Relaxed crystal structures

NbAsS5 (R3m), relaxed in r2SCAN+rVV10:
{"group": "R3m", "cell": {"a": 3.451, "c": 41.555}, "sites": [["Nb", "3a", 0, 0, 0], ["As", "3a", 0, 0, 0.1401], ["S", "3a", 0, 0, 0.2974], ["S", "3a", 0, 0, 0.4382], ["S", "3a", 0, 0, 0.7027], ["S", "3a", 0, 0, 0.849], ["S", "3a", 0, 0, 0.8959]]}

NbAsS5 (P-1), relaxed in r2SCAN+rVV10:
{"group": "P-1", "cell": {"a": 5.078, "b": 13.399, "c": 18.683, "alpha": 91.96, "beta": 91.36, "gamma": 90.16}, "sites": [["Nb", "2i", 0.7558, 0.0786, 0.0709], ["Nb", "2i", 0.7561, 0.303, 0.0754], ["Nb", "2i", 0.7568, 0.5778, 0.0716], ["Nb", "2i", 0.7561, 0.802, 0.0745], ["S", "2i", 0.2522, 0.3101, 0.0318], ["S", "2i", 0.2527, 0.8083, 0.0313], ["S", "2i", 0.2518, 0.068, 0.0225], ["S", "2i", 0.2515, 0.5673, 0.0223], ["S", "2i", 0.5607, 0.1919, 0.1647], ["S", "2i", 0.9571, 0.1928, 0.1672], ["S", "2i", 0.574, 0.6929, 0.1683], ["S", "2i", 0.9709, 0.6936, 0.1642], ["S", "2i", 0.561, 0.4457, 0.1522], ["S", "2i", 0.9577, 0.4462, 0.1555], ["S", "2i", 0.5644, 0.9451, 0.1515], ["S", "2i", 0.9612, 0.9449, 0.1514], ["As", "2i", 0.3684, 0.1077, 0.4121], ["As", "2i", 0.8658, 0.9391, 0.3399], ["As", "2i", 0.3221, 0.4389, 0.4102], ["As", "2i", 0.8202, 0.6092, 0.3487], ["S", "2i", 0.7371, 0.0196, 0.4411], ["S", "2i", 0.2231, 1.0292, 0.309], ["S", "2i", 0.8811, 0.4657, 0.4065], ["S", "2i", 0.3804, 0.577, 0.3449], ["S", "2i", 0.6145, 0.225, 0.3584], ["S", "2i", 0.329, 0.3183, 0.3203], ["S", "2i", 1.1191, 0.8228, 0.3975], ["S", "2i", 0.8507, 0.7289, 0.4406]]}

NbAsS5 (C2/m), relaxed in r2SCAN+rVV10:
{"group": "C2/m", "cell": {"a": 14.424, "b": 6.983, "c": 6.864, "beta": 116.26}, "sites": [["Nb", "4g", 0, 0.2922, 0], ["As", "4i", 0.2056, 0, 0.3464], ["S", "4i", 0.1153, 0, -0.0205], ["S", "8j", 0.0963, 0.1986, 0.4042], ["S", "4i", 0.1572, 0.5, 0.1341], ["S", "4i", 0.0774, 0.5, 0.807]]}

NbAsS5 (C2/c), relaxed in r2SCAN+rVV10:
{"group": "C2/c", "cell": {"a": 6.332, "b": 11.675, "c": 18.944, "beta": 100.33}, "sites": [["Nb", "8f", -0.0006, 0.1256, -0.0006], ["S", "8f", 0.7228, 0.0006, 0.0374], ["S", "8f", 0.0071, -0.0005, 0.1074], ["S", "8f", 0.3295, 0.2205, 0.0833], ["S", "8f", 0.8171, 0.2644, 0.0793], ["As", "8f", 0.1245, 0.3267, 0.1468], ["S", "8f", 0.1495, 0.192, 0.2377]]}

NbAsS5 (P-1), relaxed in r2SCAN+rVV10:
{"group": "P-1", "cell": {"a": 5.001, "b": 6.705, "c": 18.874, "alpha": 85.13, "beta": 75.46, "gamma": 90.04}, "sites": [["Nb", "2i", 0.6803, 0.132, 0.0736], ["Nb", "2i", 0.6761, 0.579, 0.0777], ["S", "2i", 0.2194, 0.6073, 0.0319], ["S", "2i", 0.2288, 0.1281, 0.0225], ["S", "2i", 0.382, 0.3284, 0.1693], ["S", "2i", 0.7802, 0.3279, 0.1729], ["S", "2i", 0.3996, 0.8389, 0.1571], ["S", "2i", 0.801, 0.839, 0.1577], ["As", "2i", 0.0568, 0.2823, 0.3675], ["As", "2i", 0.0515, 0.789, 0.342], ["S", "2i", 0.3717, 0.5419, 0.3452], ["S", "2i", 0.3716, 0.0338, 0.3461], ["S", "2i", 0.8934, 0.2535, 0.4896], ["S", "2i", 0.7895, 0.7601, 0.4585]]}

NbAsS5 (P-1), relaxed in r2SCAN+rVV10:
{"group": "P-1", "cell": {"a": 5.949, "b": 6.656, "c": 19.404, "alpha": 83.54, "beta": 93.32, "gamma": 57.75}, "sites": [["Nb", "2i", 0.7916, 0.2302, 0.072], ["Nb", "2i", 0.7859, 0.6855, 0.0722], ["S", "2i", 0.2665, 0.482, 0.03], ["S", "2i", 0.2626, 0.9868, 0.0228], ["S", "2i", 0.6395, 0.4984, 0.1638], ["S", "2i", 1.04, 0.308, 0.1627], ["S", "2i", 0.6352, 0.0037, 0.1517], ["S", "2i", 1.0337, 0.8172, 0.1495], ["As", "2i", 0.4906, 0.9146, 0.3494], ["As", "2i", 0.1535, 0.6674, 0.4229], ["S", "2i", 0.085, 1.0417, 0.3798], ["S", "2i", 0.7437, 0.8239, 0.4563], ["S", "2i", 0.4385, 0.2816, 0.3103], ["S", "2i", 0.0659, 0.5504, 0.323]]}

NbAsS5 (C2), relaxed in r2SCAN+rVV10:
{"group": "C2", "cell": {"a": 19.624, "b": 11.702, "c": 6.283, "beta": 82.12}, "sites": [["Nb", "4c", 0.3366, 0.0003, 0.0514], ["Nb", "4c", 0.337, 0, 0.5914], ["S", "4c", 0.2544, 0.1084, 0.8529], ["S", "4c", 0.3216, 0.8286, 0.8279], ["S", "4c", 0.3537, 0.172, 0.8146], ["S", "4c", 0.4203, 0.8946, 0.7861], ["S", "4c", 0.2816, 0.1328, 0.3463], ["S", "4c", 0.2359, 0.9753, 0.3641], ["S", "4c", 0.4366, 0.0246, 0.2779], ["S", "4c", 0.3918, 0.8665, 0.2988], ["S", "2a", 0, 0.1517, 0], ["S", "2a", 0, 0.7563, 0], ["S", "4c", 0.1204, -0.0474, 0.9384], ["As", "4c", 0.0501, 0.0331, 0.2077], ["As", "4c", 0.9542, 0.876, 0.2574]]}

NbS4 (P-1), relaxed in r2SCAN+rVV10:
{"group": "P-1", "cell": {"a": 7.47, "b": 6.928, "c": 6.284, "alpha": 64.69, "beta": 93.67, "gamma": 59.69}, "sites": [["Nb", "2i", -0.0007, 0.0012, 0.2303], ["S", "2i", 0.3031, 0.9295, 0.0565], ["S", "2i", 0.0159, 0.3128, 0.8522], ["S", "2i", 0.2309, 0.0453, 0.4963], ["S", "2i", 0.3046, 0.6745, 0.6742]]}

NbAsS5 (P1), relaxed in r2SCAN+rVV10:
{"group": "P1", "cell": {"a": 10.051, "b": 6.681, "c": 18.669, "alpha": 95.17, "beta": 88.76, "gamma": 89.58}, "sites": [["Nb", "1a", 0.8656, 0.1659, 0.0743], ["Nb", "1a", 0.8662, 0.6156, 0.0783], ["Nb", "1a", 0.3658, 0.1657, 0.0746], ["Nb", "1a", 0.3662, 0.6155, 0.0785], ["Nb", "1a", 0.1223, 0.8327, 0.9309], ["Nb", "1a", 0.1222, 0.3823, 0.9263], ["Nb", "1a", 0.6218, 0.8298, 0.9303], ["Nb", "1a", 0.6218, 0.3799, 0.9272], ["S", "1a", 0.1181, 0.6219, 0.0338], ["S", "1a", 0.6179, 0.6215, 0.034], ["S", "1a", 0.8703, 0.3754, 0.9709], ["S", "1a", 0.37, 0.3751, 0.9711], ["S", "1a", 0.1181, 0.1387, 0.0247], ["S", "1a", 0.6178, 0.1359, 0.0249], ["S", "1a", 0.8698, 0.8595, 0.9799], ["S", "1a", 0.3701, 0.8595, 0.98], ["S", "1a", 0.7616, 0.4115, 0.1693], ["S", "1a", 0.9616, 0.4074, 0.1698], ["S", "1a", 0.2616, 0.4113, 0.1694], ["S", "1a", 0.4616, 0.408, 0.1703], ["S", "1a", 0.2257, 0.589, 0.8348], ["S", "1a", 0.0249, 0.5925, 0.8358], ["S", "1a", 0.7256, 0.5818, 0.8352], ["S", "1a", 0.5248, 0.5846, 0.8356], ["S", "1a", 0.764, 0.9147, 0.158], ["S", "1a", 0.9642, 0.9139, 0.1552], ["S", "1a", 0.2635, 0.9145, 0.1579], ["S", "1a", 0.4637, 0.9134, 0.1561], ["S", "1a", 0.2255, 0.0826, 0.8476], ["S", "1a", 0.0249, 0.0843, 0.8485], ["S", "1a", 0.7255, 0.0819, 0.8485], ["S", "1a", 0.5251, 0.0833, 0.848], ["As", "1a", 0.7906, 0.2799, 0.4527], ["As", "1a", 0.2816, 0.2809, 0.4536], ["As", "1a", 0.0477, 0.0545, 0.3337], ["As", "1a", 0.5471, 0.0543, 0.3389], ["S", "1a", 0.102, 0.0755, 0.4495], ["S", "1a", 0.6042, 0.0878, 0.4544], ["S", "1a", 0.8532, 0.2326, 0.3353], ["S", "1a", 0.3549, 0.2364, 0.3378], ["S", "1a", 0.7064, 0.5966, 0.4498], ["S", "1a", 0.1908, 0.5918, 0.4488], ["S", "1a", 0.9656, 0.7335, 0.336], ["S", "1a", 0.4645, 0.7351, 0.3451], ["S", "1a", 0.1489, 0.605, 0.3398], ["S", "1a", 0.6491, 0.6073, 0.3431], ["As", "1a", 0.9595, 0.2938, 0.6803], ["As", "1a", 0.3271, 0.2926, 0.6745], ["As", "1a", 0.4484, 0.7941, 0.6774], ["As", "1a", 0.8242, 0.8062, 0.6852], ["S", "1a", 0.142, 0.4177, 0.6261], ["S", "1a", 0.6396, 0.9225, 0.6341], ["S", "1a", 0.8266, 0.5009, 0.6187], ["S", "1a", 0.3341, 0.9948, 0.6045], ["S", "1a", 0.9468, 0.9965, 0.6107], ["S", "1a", 0.4539, 0.4966, 0.6066]]}

NbAsS5 (P-1), relaxed in r2SCAN+rVV10:
{"group": "P-1", "cell": {"a": 4.999, "b": 6.712, "c": 36.326, "alpha": 84.86, "beta": 87.44, "gamma": 90.01}, "sites": [["Nb", "2i", 0.5819, 0.0714, 0.1635], ["Nb", "2i", 0.5814, 0.5183, 0.1655], ["Nb", "2i", 0.1063, 0.8085, 0.0895], ["Nb", "2i", 0.1066, 0.3608, 0.0872], ["S", "2i", 0.0889, 0.5466, 0.1424], ["S", "2i", 0.5993, 0.3324, 0.1104], ["S", "2i", 0.0904, 0.068, 0.1377], ["S", "2i", 0.5977, 0.8117, 0.1152], ["S", "2i", 0.3587, 0.2676, 0.2116], ["S", "2i", 0.317, 0.6135, 0.0396], ["S", "2i", 0.7599, 0.2666, 0.2135], ["S", "2i", 0.9139, 0.613, 0.0413], ["S", "2i", 0.367, 0.778, 0.2055], ["S", "2i", 0.3203, 0.1015, 0.0469], ["S", "2i", 0.769, 0.7779, 0.2058], ["S", "2i", 0.9178, 0.1005, 0.0473], ["As", "2i", 0.1815, 0.221, 0.3097], ["As", "2i", 0.1607, 0.7271, 0.2984], ["As", "2i", 0.237, 0.6526, 0.4456], ["As", "2i", 0.2557, 0.1488, 0.4569], ["S", "2i", 0.4824, 0.4793, 0.3008], ["S", "2i", 0.483, 0.9716, 0.3012], ["S", "2i", 0.0906, 0.1921, 0.3707], ["S", "2i", -0.0183, 0.6984, 0.3565], ["S", "2i", -0.0669, 0.3961, 0.4531], ["S", "2i", -0.0648, 0.9034, 0.4526], ["S", "2i", 0.3321, 0.6834, 0.3844], ["S", "2i", 0.4395, 0.1775, 0.399]]}

NbAsS5 (P-1), relaxed in r2SCAN+rVV10:
{"group": "P-1", "cell": {"a": 4.983, "b": 13.359, "c": 19.352, "alpha": 92.72, "beta": 90.04, "gamma": 90}, "sites": [["Nb", "2i", 0.7505, 0.0796, 0.0697], ["Nb", "2i", 0.7465, 0.3039, 0.0731], ["Nb", "2i", 0.7515, 0.5793, 0.0697], ["Nb", "2i", 0.7526, 0.8043, 0.0735], ["S", "2i", 0.248, 0.3095, 0.0296], ["S", "2i", 0.2516, 0.8099, 0.0301], ["S", "2i", 0.25, 0.0681, 0.0212], ["S", "2i", 0.2516, 0.568, 0.0214], ["S", "2i", 0.538, 0.1951, 0.1592], ["S", "2i", 0.9414, 0.197, 0.1637], ["S", "2i", 0.5438, 0.6962, 0.1602], ["S", "2i", 0.9482, 0.6959, 0.1632], ["S", "2i", 0.5521, 0.4497, 0.1497], ["S", "2i", 0.9553, 0.4469, 0.1463], ["S", "2i", 0.5506, 0.948, 0.1489], ["S", "2i", 0.9547, 0.949, 0.1489], ["As", "2i", 0.4069, 0.1322, 0.4113], ["As", "2i", 0.9073, 0.9691, 0.3362], ["As", "2i", 0.2768, 0.4602, 0.3906], ["As", "2i", 0.783, 0.6421, 0.3478], ["S", "2i", 0.7685, 0.0374, 0.4394], ["S", "2i", 0.2672, 0.0638, 0.3081], ["S", "2i", 0.6499, 0.5441, 0.4323], ["S", "2i", 0.1507, 0.5572, 0.3048], ["S", "2i", 0.6819, 0.2519, 0.3655], ["S", "2i", 0.4486, 0.3446, 0.3101], ["S", "2i", 0.1871, 0.8478, 0.3784], ["S", "2i", 0.9573, 0.7516, 0.4319]]}

NbAsS5 (P-1), relaxed in r2SCAN+rVV10:
{"group": "P-1", "cell": {"a": 8.092, "b": 8.177, "c": 10.677, "alpha": 106.94, "beta": 95.45, "gamma": 99.97}, "sites": [["Nb", "2i", 0.101, 0.0739, 0.1286], ["Nb", "2i", 0.3946, 0.3397, 0.4168], ["As", "2i", 0.338, 0.8924, 0.3594], ["As", "2i", 0.4977, 0.347, 0.0662], ["S", "2i", 0.035, 0.9417, 0.3089], ["S", "2i", 0.0651, 0.2102, 0.3698], ["S", "2i", 0.1072, 0.7837, 0.9714], ["S", "2i", 0.2168, 0.9876, 0.9139], ["S", "2i", 0.2829, 0.3864, 0.1904], ["S", "2i", 0.2971, 0.6223, 0.4925], ["S", "2i", 0.3316, 0.5137, 0.6379], ["S", "2i", 0.3541, 0.1107, 0.5482], ["S", "2i", 0.362, 0.3666, 0.8753], ["S", "2i", 0.4127, 0.0595, 0.2317]]}

NbAsS5 (C2/m), relaxed in r2SCAN+rVV10:
{"group": "C2/m", "cell": {"a": 20.209, "b": 3.346, "c": 9.866, "beta": 115.32}, "sites": [["Nb", "4i", 0.2094, 0, 0.2962], ["As", "4i", 0.4091, 0, 0.3598], ["S", "4i", 0.0392, 0, 0.723], ["S", "4i", 0.1978, 0, 0.547], ["S", "4i", 0.2966, 0, 0.1674], ["S", "4i", 0.3516, 0, 0.9125], ["S", "4i", 0.3932, 0, 0.7558]]}
